Relaxed structures from a DFT study of these cases:
- GeH4 adsorbed on Si(110), with one H on each top Si atom
- the reaction Si-H* + GeH4 → Si-GeH3* + H2 on Si(110), with one H on each top Si atom
- the reaction GeH4 → GeH3* + H* (opening one of the surface's Si-Si bonds) on Si(110), with one H on each top Si atom

They can include metastable forms and reference structures, such as a clean host or a free molecule. Learned potentials proposed many of the starting structures, and made any amorphous part.

A slab (GeH28Si60), relaxed in r2SCAN+rVV10 with the first 24 atoms held:
89
Lattice="11.531 0 0 0 10.8715 0 0 0 27.5" pbc="T T F"
H 0 0.874 6
H 3.844 0.874 6
H 7.687 0.874 6
H 1.922 3.203 6
H 5.766 3.203 6
H 9.609 3.203 6
H 0 6.31 6
H 3.844 6.31 6
H 7.687 6.31 6
H 1.922 8.639 6
H 5.766 8.639 6
H 9.609 8.639 6
Si 0 0 7.214
Si 3.844 0 7.214
Si 7.687 0 7.214
Si 1.922 4.077 7.214
Si 5.766 4.077 7.214
Si 9.609 4.077 7.214
Si 0 5.436 7.214
Si 3.844 5.436 7.214
Si 7.687 5.436 7.214
Si 1.922 9.513 7.214
Si 5.766 9.513 7.214
Si 9.609 9.513 7.214
Si 0 1.359 9.129
Si 3.844 1.359 9.129
Si 7.688 1.359 9.129
Si 1.922 2.718 9.129
Si 5.765 2.717 9.127
Si 9.609 2.717 9.128
Si 0 6.795 9.129
Si 3.843 6.796 9.128
Si 7.687 6.796 9.128
Si 1.922 8.154 9.129
Si 5.765 8.154 9.129
Si 9.609 8.154 9.129
Si 0 0 11.049
Si 3.844 0 11.049
Si 7.687 0 11.049
Si 1.922 4.077 11.048
Si 5.765 4.078 11.043
Si 9.609 4.077 11.047
Si 0 5.436 11.048
Si 3.843 5.436 11.047
Si 7.687 5.436 11.045
Si 1.922 9.513 11.048
Si 5.766 9.512 11.049
Si 9.609 9.512 11.049
Si -0.001 1.36 12.968
Si 3.844 1.36 12.968
Si 7.687 1.361 12.968
Si 1.922 2.718 12.968
Si 5.765 2.721 12.961
Si 9.609 2.719 12.967
Si -0.001 6.795 12.969
Si 3.844 6.794 12.968
Si 7.687 6.79 12.967
Si 1.922 8.154 12.969
Si 5.766 8.153 12.969
Si 9.607 8.153 12.969
Si 1.921 4.085 14.88
Si 5.764 4.085 14.874
Si 9.61 4.083 14.88
Si 0 5.428 14.88
Si 3.842 5.428 14.88
Si 7.688 5.426 14.882
Si 1.922 9.522 14.878
Si 5.766 9.521 14.88
Si 9.608 9.522 14.879
Si -0.001 10.864 14.879
Si 3.845 10.864 14.879
Si 7.686 10.866 14.88
H -0.001 0.866 16.092
H 3.845 0.866 16.093
H 7.686 0.87 16.093
H 1.922 3.211 16.093
H 5.756 3.185 16.068
H 9.615 3.203 16.088
H -0.001 6.301 16.093
H 3.841 6.306 16.089
H 7.69 6.315 16.083
H 1.922 8.649 16.092
H 5.767 8.647 16.093
H 9.607 8.65 16.093
H 7.776 4.038 18.021
H 5.68 5.366 18.04
Ge 6.521 4.363 18.817
H 5.718 3.091 19.039
H 6.912 4.96 20.161

A slab (GeH28Si60), relaxed in r2SCAN+rVV10 with the first 24 atoms held:
89
Lattice="11.531 0 0 0 10.8715 0 0 0 27.5" pbc="T T F"
H 0 0.874 6
H 3.844 0.874 6
H 7.687 0.874 6
H 1.922 3.203 6
H 5.766 3.203 6
H 9.609 3.203 6
H 0 6.31 6
H 3.844 6.31 6
H 7.687 6.31 6
H 1.922 8.639 6
H 5.766 8.639 6
H 9.609 8.639 6
Si 0 0 7.214
Si 3.844 0 7.214
Si 7.687 0 7.214
Si 1.922 4.077 7.214
Si 5.766 4.077 7.214
Si 9.609 4.077 7.214
Si 0 5.436 7.214
Si 3.844 5.436 7.214
Si 7.687 5.436 7.214
Si 1.922 9.513 7.214
Si 5.766 9.513 7.214
Si 9.609 9.513 7.214
Si 0 1.359 9.128
Si 3.844 1.359 9.129
Si 7.687 1.359 9.128
Si 1.922 2.718 9.129
Si 5.766 2.718 9.129
Si 9.609 2.718 9.128
Si 0 6.796 9.129
Si 3.844 6.795 9.128
Si 7.687 6.795 9.129
Si 1.922 8.154 9.128
Si 5.765 8.154 9.129
Si 9.609 8.154 9.129
Si 0 -0.001 11.045
Si 3.844 0 11.048
Si 7.687 -0.001 11.046
Si 1.922 4.078 11.048
Si 5.766 4.078 11.048
Si 9.609 4.078 11.045
Si 0 5.438 11.049
Si 3.844 5.436 11.048
Si 7.688 5.437 11.049
Si 1.922 9.512 11.048
Si 5.765 9.512 11.048
Si 9.609 9.512 11.049
Si 0.001 1.359 12.962
Si 3.844 1.359 12.967
Si 7.687 1.359 12.963
Si 1.922 2.718 12.967
Si 5.766 2.718 12.967
Si 9.61 2.717 12.962
Si 3.844 6.794 12.969
Si 7.689 6.796 12.97
Si 11.53 6.796 12.971
Si 1.922 8.153 12.969
Si 5.766 8.154 12.969
Si 9.609 8.159 12.974
Si 1.921 4.083 14.879
Si 5.766 4.083 14.879
Si 9.609 4.081 14.872
Si -0.001 5.425 14.88
Si 3.844 5.425 14.879
Si 7.688 5.425 14.879
Si 1.922 9.522 14.877
Si 5.766 9.522 14.878
Si 9.61 9.529 14.886
Si 0.004 10.868 14.875
Si 3.844 10.864 14.878
Si 7.685 10.868 14.877
H 0.017 0.882 16.079
H 3.844 0.866 16.091
H 7.674 0.882 16.082
H 1.92 3.208 16.092
H 5.768 3.208 16.092
H 9.609 3.2 16.08
H 3.844 6.299 16.092
H 7.692 6.297 16.094
H 11.527 6.296 16.094
H 5.768 8.65 16.092
H 1.919 8.65 16.092
H 9.611 8.654 16.098
H 9.616 0.125 18.127
H 10.904 2.227 18.415
H 8.421 2.271 18.485
Ge 9.66 1.466 18.844
H 9.699 1.235 20.347

A slab (GeH28Si60), relaxed in r2SCAN+rVV10 with the first 24 atoms held:
89
Lattice="11.531 0 0 0 10.8715 0 0 0 27.5" pbc="T T F"
H 0 0.874 6
H 3.844 0.874 6
H 7.687 0.874 6
H 1.922 3.203 6
H 5.766 3.203 6
H 9.609 3.203 6
H 0 6.31 6
H 3.844 6.31 6
H 7.687 6.31 6
H 1.922 8.639 6
H 5.766 8.639 6
H 9.609 8.639 6
Si 0 0 7.214
Si 3.844 0 7.214
Si 7.687 0 7.214
Si 1.922 4.077 7.214
Si 5.766 4.077 7.214
Si 9.609 4.077 7.214
Si 0 5.436 7.214
Si 3.844 5.436 7.214
Si 7.687 5.436 7.214
Si 1.922 9.513 7.214
Si 5.766 9.513 7.214
Si 9.609 9.513 7.214
Si 0 1.36 9.128
Si 3.843 1.359 9.129
Si 7.687 1.36 9.127
Si 1.922 2.718 9.129
Si 5.765 2.718 9.129
Si 9.609 2.718 9.129
Si 0 6.795 9.129
Si 3.844 6.795 9.129
Si 7.687 6.795 9.129
Si 1.922 8.154 9.129
Si 5.765 8.153 9.128
Si 9.609 8.153 9.127
Si 0 0 11.047
Si 3.843 0 11.048
Si 7.687 0 11.044
Si 1.921 4.077 11.048
Si 5.766 4.077 11.049
Si 9.609 4.076 11.049
Si -0.001 5.436 11.048
Si 3.843 5.436 11.048
Si 7.687 5.436 11.049
Si 1.922 9.513 11.048
Si 5.765 9.513 11.046
Si 9.609 9.514 11.044
Si -0.001 1.358 12.967
Si 3.843 1.359 12.968
Si 7.687 1.354 12.965
Si 1.921 2.718 12.967
Si 5.766 2.717 12.968
Si 9.608 2.716 12.968
Si 3.844 6.795 12.967
Si 7.688 6.796 12.968
Si 11.529 6.796 12.968
Si 1.921 8.154 12.968
Si 5.765 8.155 12.966
Si 9.608 8.158 12.964
Si 1.921 4.086 14.877
Si 5.766 4.086 14.878
Si 9.608 4.084 14.879
Si 3.843 5.427 14.877
Si 7.687 5.43 14.879
Si 11.529 5.428 14.878
Si 1.921 9.521 14.879
Si 5.763 9.52 14.879
Si 9.61 9.521 14.878
Si 0 10.864 14.88
Si 3.843 10.863 14.879
Si 7.686 10.862 14.88
H 0.003 0.871 16.089
H 3.843 0.866 16.092
H 7.682 0.885 16.078
H 1.92 3.212 16.091
H 5.766 3.213 16.092
H 9.608 3.21 16.092
H 3.843 6.3 16.091
H 7.688 6.304 16.092
H 11.529 6.301 16.092
H 1.921 8.647 16.092
H 5.758 8.639 16.087
H 9.617 8.623 16.074
H 7.565 9.542 17.952
H 9.703 10.802 18.012
Ge 8.705 10.011 18.844
H 9.398 8.802 19.453
H 8.153 0.025 19.95

A slab (GeH28Si60), relaxed in r2SCAN+rVV10 with the first 24 atoms held:
89
Lattice="11.531 0 0 0 10.8715 0 0 0 27.5" pbc="T T F"
H 0 0.874 6
H 3.844 0.874 6
H 7.687 0.874 6
H 1.922 3.203 6
H 5.766 3.203 6
H 9.609 3.203 6
H 0 6.31 6
H 3.844 6.31 6
H 7.687 6.31 6
H 1.922 8.639 6
H 5.766 8.639 6
H 9.609 8.639 6
Si 0 0 7.214
Si 3.844 0 7.214
Si 7.687 0 7.214
Si 1.922 4.077 7.214
Si 5.766 4.077 7.214
Si 9.609 4.077 7.214
Si 0 5.436 7.214
Si 3.844 5.436 7.214
Si 7.687 5.436 7.214
Si 1.922 9.513 7.214
Si 5.766 9.513 7.214
Si 9.609 9.513 7.214
Si 0 1.36 9.127
Si 3.844 1.359 9.129
Si 7.687 1.359 9.129
Si 1.922 2.718 9.129
Si 5.766 2.718 9.129
Si 9.609 2.718 9.129
Si 0 6.795 9.129
Si 3.844 6.795 9.129
Si 7.687 6.795 9.129
Si 1.922 8.153 9.128
Si 5.766 8.154 9.129
Si 9.609 8.153 9.128
Si 0 0 11.044
Si 3.844 0.001 11.048
Si 7.687 0.001 11.048
Si 1.921 4.077 11.049
Si 5.765 4.077 11.048
Si 9.609 4.076 11.049
Si 0 5.436 11.048
Si 3.843 5.436 11.048
Si 7.687 5.436 11.049
Si 1.922 9.513 11.045
Si 5.765 9.513 11.048
Si 9.609 9.513 11.046
Si 0 1.355 12.965
Si 3.843 1.359 12.969
Si 7.688 1.359 12.969
Si 1.921 2.717 12.969
Si 5.765 2.718 12.968
Si 9.61 2.717 12.969
Si 0 6.796 12.967
Si 3.843 6.795 12.968
Si 7.688 6.795 12.968
Si 1.922 8.156 12.964
Si 5.765 8.154 12.969
Si 9.609 8.155 12.965
Si 1.921 4.086 14.879
Si 5.765 4.086 14.879
Si 9.61 4.086 14.879
Si 0 5.43 14.879
Si 3.843 5.428 14.878
Si 7.688 5.428 14.879
Si 1.924 9.519 14.878
Si 5.766 9.521 14.88
Si 9.607 9.519 14.878
Si 0 10.86 14.877
Si 3.843 10.863 14.88
Si 7.688 10.864 14.88
H 0 0.878 16.078
H 3.841 0.865 16.094
H 7.689 0.865 16.094
H 1.92 3.212 16.093
H 5.765 3.213 16.092
H 9.611 3.212 16.093
H 0 6.306 16.091
H 3.842 6.301 16.092
H 7.689 6.301 16.092
H 1.93 8.633 16.081
H 5.766 8.647 16.093
H 9.601 8.634 16.082
H 11.526 8.352 18.145
H 1.248 10.48 18.401
H 10.296 10.49 18.431
Ge 0.008 9.71 18.831
H 0.025 9.518 20.34

A slab (GeH28Si60), relaxed in r2SCAN+rVV10 with the first 24 atoms held:
89
Lattice="11.531 0 0 0 10.8715 0 0 0 27.5" pbc="T T F"
H 0 0.874 6
H 3.844 0.874 6
H 7.687 0.874 6
H 1.922 3.203 6
H 5.766 3.203 6
H 9.609 3.203 6
H 0 6.31 6
H 3.844 6.31 6
H 7.687 6.31 6
H 1.922 8.639 6
H 5.766 8.639 6
H 9.609 8.639 6
Si 0 0 7.214
Si 3.844 0 7.214
Si 7.687 0 7.214
Si 1.922 4.077 7.214
Si 5.766 4.077 7.214
Si 9.609 4.077 7.214
Si 0 5.436 7.214
Si 3.844 5.436 7.214
Si 7.687 5.436 7.214
Si 1.922 9.513 7.214
Si 5.766 9.513 7.214
Si 9.609 9.513 7.214
Si 0 1.359 9.129
Si 3.844 1.359 9.129
Si 7.688 1.359 9.129
Si 1.922 2.718 9.129
Si 5.766 2.717 9.127
Si 9.609 2.718 9.129
Si 0 6.795 9.129
Si 3.844 6.796 9.128
Si 7.688 6.796 9.128
Si 1.922 8.154 9.129
Si 5.765 8.154 9.129
Si 9.609 8.154 9.129
Si 0 0 11.048
Si 3.844 0 11.048
Si 7.687 0 11.049
Si 1.922 4.077 11.048
Si 5.765 4.078 11.042
Si 9.61 4.077 11.048
Si 0 5.436 11.049
Si 3.843 5.436 11.046
Si 7.688 5.436 11.046
Si 1.922 9.512 11.049
Si 5.765 9.513 11.049
Si 9.609 9.513 11.048
Si 0 1.359 12.968
Si 3.845 1.36 12.967
Si 7.687 1.36 12.968
Si 1.922 2.718 12.968
Si 5.766 2.721 12.96
Si 9.609 2.718 12.968
Si 0 6.795 12.969
Si 3.844 6.792 12.967
Si 7.688 6.794 12.966
Si 1.923 8.154 12.969
Si 5.765 8.153 12.968
Si 9.609 8.154 12.969
Si 1.922 4.083 14.88
Si 5.767 4.087 14.871
Si 9.61 4.084 14.88
Si 0 5.426 14.88
Si 3.842 5.426 14.88
Si 7.69 5.428 14.878
Si 1.923 9.522 14.879
Si 5.766 9.52 14.88
Si 9.609 9.522 14.879
Si 0 10.864 14.879
Si 3.845 10.865 14.879
Si 7.686 10.865 14.879
H 0.001 0.866 16.092
H 3.846 0.869 16.092
H 7.686 0.867 16.092
H 1.921 3.207 16.092
H 5.772 3.187 16.065
H 9.608 3.21 16.093
H 0.001 6.3 16.093
H 3.838 6.308 16.087
H 7.693 6.308 16.087
H 1.924 8.649 16.093
H 5.766 8.646 16.093
H 9.608 8.649 16.092
H 5.781 5.57 17.96
H 4.157 3.741 18.376
H 6.579 3.371 18.786
Ge 5.449 4.386 18.855
H 5.28 4.865 20.289

A slab (GeH28Si60), relaxed in r2SCAN+rVV10 with the first 24 atoms held:
89
Lattice="11.531 0 0 0 10.8715 0 0 0 27.5" pbc="T T F"
H 0 0.874 6
H 3.844 0.874 6
H 7.687 0.874 6
H 1.922 3.203 6
H 5.766 3.203 6
H 9.609 3.203 6
H 0 6.31 6
H 3.844 6.31 6
H 7.687 6.31 6
H 1.922 8.639 6
H 5.766 8.639 6
H 9.609 8.639 6
Si 0 0 7.214
Si 3.844 0 7.214
Si 7.687 0 7.214
Si 1.922 4.077 7.214
Si 5.766 4.077 7.214
Si 9.609 4.077 7.214
Si 0 5.436 7.214
Si 3.844 5.436 7.214
Si 7.687 5.436 7.214
Si 1.922 9.513 7.214
Si 5.766 9.513 7.214
Si 9.609 9.513 7.214
Si 0 1.36 9.127
Si 3.844 1.359 9.129
Si 7.687 1.359 9.128
Si 1.922 2.718 9.129
Si 5.766 2.718 9.129
Si 9.609 2.718 9.128
Si 0 6.795 9.129
Si 3.844 6.795 9.128
Si 7.687 6.795 9.129
Si 1.922 8.154 9.129
Si 5.765 8.154 9.129
Si 9.609 8.154 9.129
Si 0 -0.001 11.044
Si 3.844 0 11.048
Si 7.687 -0.001 11.047
Si 1.922 4.078 11.048
Si 5.766 4.078 11.048
Si 9.609 4.078 11.046
Si 0 5.437 11.049
Si 3.844 5.437 11.048
Si 7.688 5.437 11.048
Si 1.922 9.512 11.048
Si 5.765 9.512 11.048
Si 9.609 9.512 11.049
Si 0 1.359 12.96
Si 3.844 1.359 12.967
Si 7.688 1.359 12.966
Si 1.922 2.718 12.966
Si 5.766 2.718 12.967
Si 9.609 2.718 12.963
Si -0.001 6.795 12.97
Si 3.843 6.794 12.969
Si 7.688 6.796 12.969
Si 1.922 8.154 12.969
Si 5.765 8.154 12.969
Si 9.61 8.157 12.972
Si 1.921 4.082 14.879
Si 5.766 4.084 14.879
Si 9.61 4.083 14.875
Si 0 5.426 14.88
Si 3.843 5.425 14.879
Si 7.689 5.426 14.879
Si 1.922 9.523 14.879
Si 5.766 9.522 14.879
Si 9.61 9.527 14.884
Si 0.002 10.868 14.871
Si 3.844 10.864 14.878
Si 7.686 10.866 14.878
H 0.01 0.886 16.072
H 3.844 0.867 16.091
H 7.682 0.873 16.088
H 1.92 3.207 16.092
H 5.768 3.209 16.092
H 9.609 3.204 16.084
H 3.843 6.299 16.092
H 7.691 6.298 16.093
H 11.529 6.298 16.094
H 5.767 8.649 16.092
H 1.917 8.652 16.094
H 9.613 8.653 16.097
H 8.821 1.839 18.294
H 11.272 2.219 18.412
H 10.364 10.78 18.522
Ge 10.123 1.359 18.915
H 10.033 1.464 20.43

A slab (H24Si60), relaxed in r2SCAN+rVV10 with the first 24 atoms held:
84
Lattice="11.531 0 0 0 10.8715 0 0 0 32.5" pbc="T T F"
H 0 0.874 6
H 3.844 0.874 6
H 7.687 0.874 6
H 1.922 3.203 6
H 5.766 3.203 6
H 9.609 3.203 6
H 0 6.31 6
H 3.844 6.31 6
H 7.687 6.31 6
H 1.922 8.639 6
H 5.766 8.639 6
H 9.609 8.639 6
Si 0 0 7.214
Si 3.844 0 7.214
Si 7.687 0 7.214
Si 1.922 4.077 7.214
Si 5.766 4.077 7.214
Si 9.609 4.077 7.214
Si 0 5.436 7.214
Si 3.844 5.436 7.214
Si 7.687 5.436 7.214
Si 1.922 9.513 7.214
Si 5.766 9.513 7.214
Si 9.609 9.513 7.214
Si 0 1.359 9.128
Si 3.844 1.359 9.128
Si 7.687 1.359 9.128
Si 1.922 2.718 9.128
Si 5.766 2.718 9.128
Si 9.609 2.718 9.128
Si 0 6.795 9.128
Si 3.844 6.795 9.128
Si 7.687 6.795 9.129
Si 1.922 8.154 9.129
Si 5.765 8.154 9.129
Si 9.609 8.154 9.129
Si 0 0 11.048
Si 3.843 0 11.047
Si 7.687 0 11.048
Si 1.922 4.077 11.047
Si 5.765 4.077 11.047
Si 9.609 4.077 11.047
Si 0 5.436 11.048
Si 3.843 5.436 11.047
Si 7.687 5.436 11.047
Si 1.922 9.513 11.048
Si 5.765 9.513 11.047
Si 9.609 9.513 11.047
Si 0 1.359 12.967
Si 3.844 1.359 12.967
Si 7.687 1.359 12.967
Si 1.921 2.718 12.967
Si 5.765 2.718 12.967
Si 9.609 2.718 12.967
Si -0.001 6.795 12.967
Si 3.843 6.795 12.967
Si 7.687 6.795 12.967
Si 1.921 8.154 12.967
Si 5.765 8.154 12.967
Si 9.609 8.154 12.967
Si 1.921 4.085 14.878
Si 5.765 4.085 14.877
Si 9.609 4.085 14.878
Si 0 5.428 14.878
Si 3.843 5.428 14.878
Si 7.687 5.428 14.878
Si 1.921 9.521 14.878
Si 5.765 9.522 14.878
Si 9.609 9.521 14.878
Si 0 10.864 14.878
Si 3.843 10.864 14.878
Si 7.687 10.864 14.878
H 0 0.866 16.091
H 3.843 0.866 16.091
H 7.688 0.866 16.091
H 1.921 3.212 16.091
H 5.765 3.211 16.09
H 9.609 3.211 16.091
H 0 6.302 16.091
H 3.843 6.301 16.091
H 7.687 6.302 16.091
H 1.921 8.648 16.091
H 5.765 8.647 16.091
H 9.609 8.647 16.091

A slab (GeH26Si60), relaxed in r2SCAN+rVV10 with the first 24 atoms held:
87
Lattice="11.531 0 0 0 10.8715 0 0 0 32.5" pbc="T T F"
H 0 0.874 6
H 3.844 0.874 6
H 7.687 0.874 6
H 1.922 3.203 6
H 5.766 3.203 6
H 9.609 3.203 6
H 0 6.31 6
H 3.844 6.31 6
H 7.687 6.31 6
H 1.922 8.639 6
H 5.766 8.639 6
H 9.609 8.639 6
Si 0 0 7.214
Si 3.844 0 7.214
Si 7.687 0 7.214
Si 1.922 4.077 7.214
Si 5.766 4.077 7.214
Si 9.609 4.077 7.214
Si 0 5.436 7.214
Si 3.844 5.436 7.214
Si 7.687 5.436 7.214
Si 1.922 9.513 7.214
Si 5.766 9.513 7.214
Si 9.609 9.513 7.214
Si 0 1.361 9.128
Si 3.844 1.36 9.129
Si 7.688 1.36 9.128
Si 1.921 2.719 9.13
Si 5.766 2.718 9.128
Si 9.609 2.719 9.129
Si -0.001 6.794 9.13
Si 3.844 6.795 9.128
Si 7.688 6.794 9.129
Si 1.922 8.153 9.126
Si 5.766 8.153 9.128
Si 9.609 8.154 9.13
Si 3.844 0.001 11.048
Si 7.688 0.001 11.046
Si 1.92 4.077 11.05
Si 5.766 4.077 11.047
Si 3.843 5.433 11.045
Si 7.688 5.435 11.049
Si 1.923 9.514 11.042
Si 5.767 9.514 11.046
Si -0.001 10.868 11.044
Si 9.61 4.076 11.05
Si 11.529 5.439 11.053
Si 9.608 9.512 11.05
Si 0.001 1.357 12.965
Si 3.844 1.359 12.968
Si 7.686 1.358 12.966
Si 1.923 2.72 12.973
Si 5.765 2.72 12.968
Si 9.608 2.717 12.972
Si 3.847 6.795 12.961
Si 7.688 6.795 12.969
Si 11.527 6.798 12.975
Si 1.923 8.152 12.956
Si 5.766 8.154 12.963
Si 9.606 8.163 12.978
Si 7.675 0.005 14.885
Si 1.929 4.092 14.882
Si 5.766 4.088 14.879
Si 9.611 4.085 14.883
Si 0.002 5.428 14.886
Si 3.848 5.435 14.874
Si 7.689 5.428 14.879
Si 1.94 9.507 14.876
Si 5.766 9.517 14.876
Si 9.593 9.53 14.904
Si 0.006 10.821 14.858
Si 3.848 10.866 14.881
H 0.221 1.195 15.892
H 3.841 0.864 16.097
H 7.642 0.887 16.088
H 1.943 3.224 16.097
H 5.761 3.215 16.092
H 9.604 3.207 16.093
H 0 6.303 16.098
H 3.849 6.311 16.085
H 7.69 6.303 16.091
H 1.926 8.624 16.079
H 5.767 8.644 16.089
H 9.619 8.654 16.111
H 9.899 0.616 17.251
H 0.338 10.323 17.483
Ge 11.408 0.962 17.564

A slab (GeH26Si60), relaxed in r2SCAN+rVV10 with the first 24 atoms held:
87
Lattice="11.531 0 0 0 10.8715 0 0 0 32.5" pbc="T T F"
H 0 0.874 6
H 3.844 0.874 6
H 7.687 0.874 6
H 1.922 3.203 6
H 5.766 3.203 6
H 9.609 3.203 6
H 0 6.31 6
H 3.844 6.31 6
H 7.687 6.31 6
H 1.922 8.639 6
H 5.766 8.639 6
H 9.609 8.639 6
Si 0 0 7.214
Si 3.844 0 7.214
Si 7.687 0 7.214
Si 1.922 4.077 7.214
Si 5.766 4.077 7.214
Si 9.609 4.077 7.214
Si 0 5.436 7.214
Si 3.844 5.436 7.214
Si 7.687 5.436 7.214
Si 1.922 9.513 7.214
Si 5.766 9.513 7.214
Si 9.609 9.513 7.214
Si 0 1.361 9.127
Si 3.843 1.36 9.127
Si 7.687 1.36 9.129
Si 1.922 2.719 9.129
Si 5.765 2.718 9.128
Si 9.61 2.719 9.129
Si 0.001 6.794 9.13
Si 3.843 6.794 9.129
Si 7.687 6.794 9.128
Si 1.922 8.154 9.129
Si 5.765 8.153 9.128
Si 9.609 8.152 9.126
Si 3.843 0.001 11.045
Si 7.686 0.001 11.047
Si 1.92 4.076 11.049
Si 5.765 4.077 11.047
Si 9.612 4.077 11.05
Si 3.843 5.436 11.049
Si 7.688 5.433 11.045
Si 1.923 9.512 11.05
Si 5.764 9.514 11.046
Si 9.608 9.514 11.042
Si 0.001 10.868 11.043
Si 0.002 5.439 11.052
Si -0.001 1.357 12.964
Si 3.845 1.359 12.965
Si 7.687 1.36 12.968
Si 1.922 2.717 12.971
Si 5.766 2.72 12.968
Si 9.608 2.72 12.972
Si 0.004 6.798 12.974
Si 3.843 6.796 12.968
Si 7.684 6.795 12.961
Si 1.925 8.163 12.977
Si 5.765 8.154 12.963
Si 9.607 8.152 12.956
Si 3.857 0.005 14.883
Si 1.92 4.085 14.882
Si 5.764 4.088 14.878
Si 9.602 4.092 14.881
Si 3.842 5.428 14.879
Si 7.683 5.435 14.873
Si 11.529 5.428 14.885
Si 1.938 9.53 14.903
Si 5.765 9.517 14.874
Si 9.591 9.507 14.875
Si 11.525 10.821 14.856
Si 7.683 10.866 14.88
H 11.313 1.192 15.89
H 3.889 0.886 16.087
H 7.69 0.864 16.096
H 1.926 3.207 16.092
H 5.769 3.215 16.091
H 9.589 3.223 16.096
H 0 6.302 16.098
H 3.841 6.303 16.091
H 7.682 6.311 16.084
H 5.764 8.645 16.088
H 9.605 8.625 16.078
H 1.913 8.654 16.11
H 1.634 0.614 17.253
H 11.197 10.321 17.482
Ge 0.125 0.961 17.564

A slab (GeH26Si60), relaxed in r2SCAN+rVV10 with the first 24 atoms held:
87
Lattice="11.531 0 0 0 10.8715 0 0 0 32.5" pbc="T T F"
H 0 0.874 6
H 3.844 0.874 6
H 7.687 0.874 6
H 1.922 3.203 6
H 5.766 3.203 6
H 9.609 3.203 6
H 0 6.309 6
H 3.844 6.309 6
H 7.687 6.309 6
H 1.922 8.639 6
H 5.766 8.639 6
H 9.609 8.639 6
Si 0 0 7.214
Si 3.844 0 7.214
Si 7.687 0 7.214
Si 1.922 4.077 7.214
Si 5.766 4.077 7.214
Si 9.609 4.077 7.214
Si 0 5.436 7.214
Si 3.844 5.436 7.214
Si 7.687 5.436 7.214
Si 1.922 9.513 7.214
Si 5.766 9.513 7.214
Si 9.609 9.513 7.214
Si 0 1.356 9.139
Si 3.842 1.359 9.127
Si 7.688 1.36 9.126
Si 1.92 2.715 9.127
Si 5.765 2.714 9.125
Si 9.61 2.716 9.127
Si 0 6.795 9.128
Si 3.842 6.796 9.127
Si 7.688 6.796 9.128
Si 1.919 8.156 9.129
Si 5.765 8.154 9.128
Si 9.611 8.156 9.128
Si 3.842 0.003 11.047
Si 7.689 0.004 11.045
Si 1.92 4.072 11.045
Si 5.763 4.071 11.043
Si 9.609 4.073 11.047
Si 0 5.431 11.044
Si 3.843 5.43 11.041
Si 7.683 5.428 11.041
Si 1.919 9.518 11.047
Si 5.766 9.52 11.042
Si 9.61 9.516 11.046
Si -0.001 0.009 11.076
Si 3.85 6.8 12.949
Si 9.602 8.138 12.948
Si 3.841 1.359 12.971
Si 7.686 1.36 12.968
Si 11.528 1.37 13.014
Si 1.923 2.724 12.974
Si 5.764 2.718 12.968
Si 9.605 2.724 12.975
Si 0 6.791 12.959
Si 7.678 6.79 12.955
Si 1.924 8.147 12.953
Si 5.766 8.161 12.956
Si 1.94 4.113 14.867
Si 5.766 4.092 14.875
Si 9.607 4.104 14.876
Si 0.005 5.436 14.877
Si 7.683 5.44 14.874
Si 3.858 5.451 14.865
Si 1.915 9.504 14.864
Si 5.762 9.519 14.874
Si 9.604 9.496 14.853
Si 11.522 10.841 14.914
Si 3.833 10.855 14.877
Si 7.689 10.854 14.871
H 3.824 0.854 16.093
H 7.693 0.855 16.085
H 5.758 3.223 16.091
H 9.596 3.235 16.091
H 1.976 3.25 16.083
H 0.004 6.317 16.086
H 3.859 6.327 16.076
H 7.677 6.32 16.083
H 1.919 8.632 16.078
H 5.765 8.64 16.083
H 9.598 8.63 16.074
Ge 11.409 0.825 17.139
H 9.988 1.253 17.49
H 0.829 1.97 17.461
H 0.241 10.504 18.026
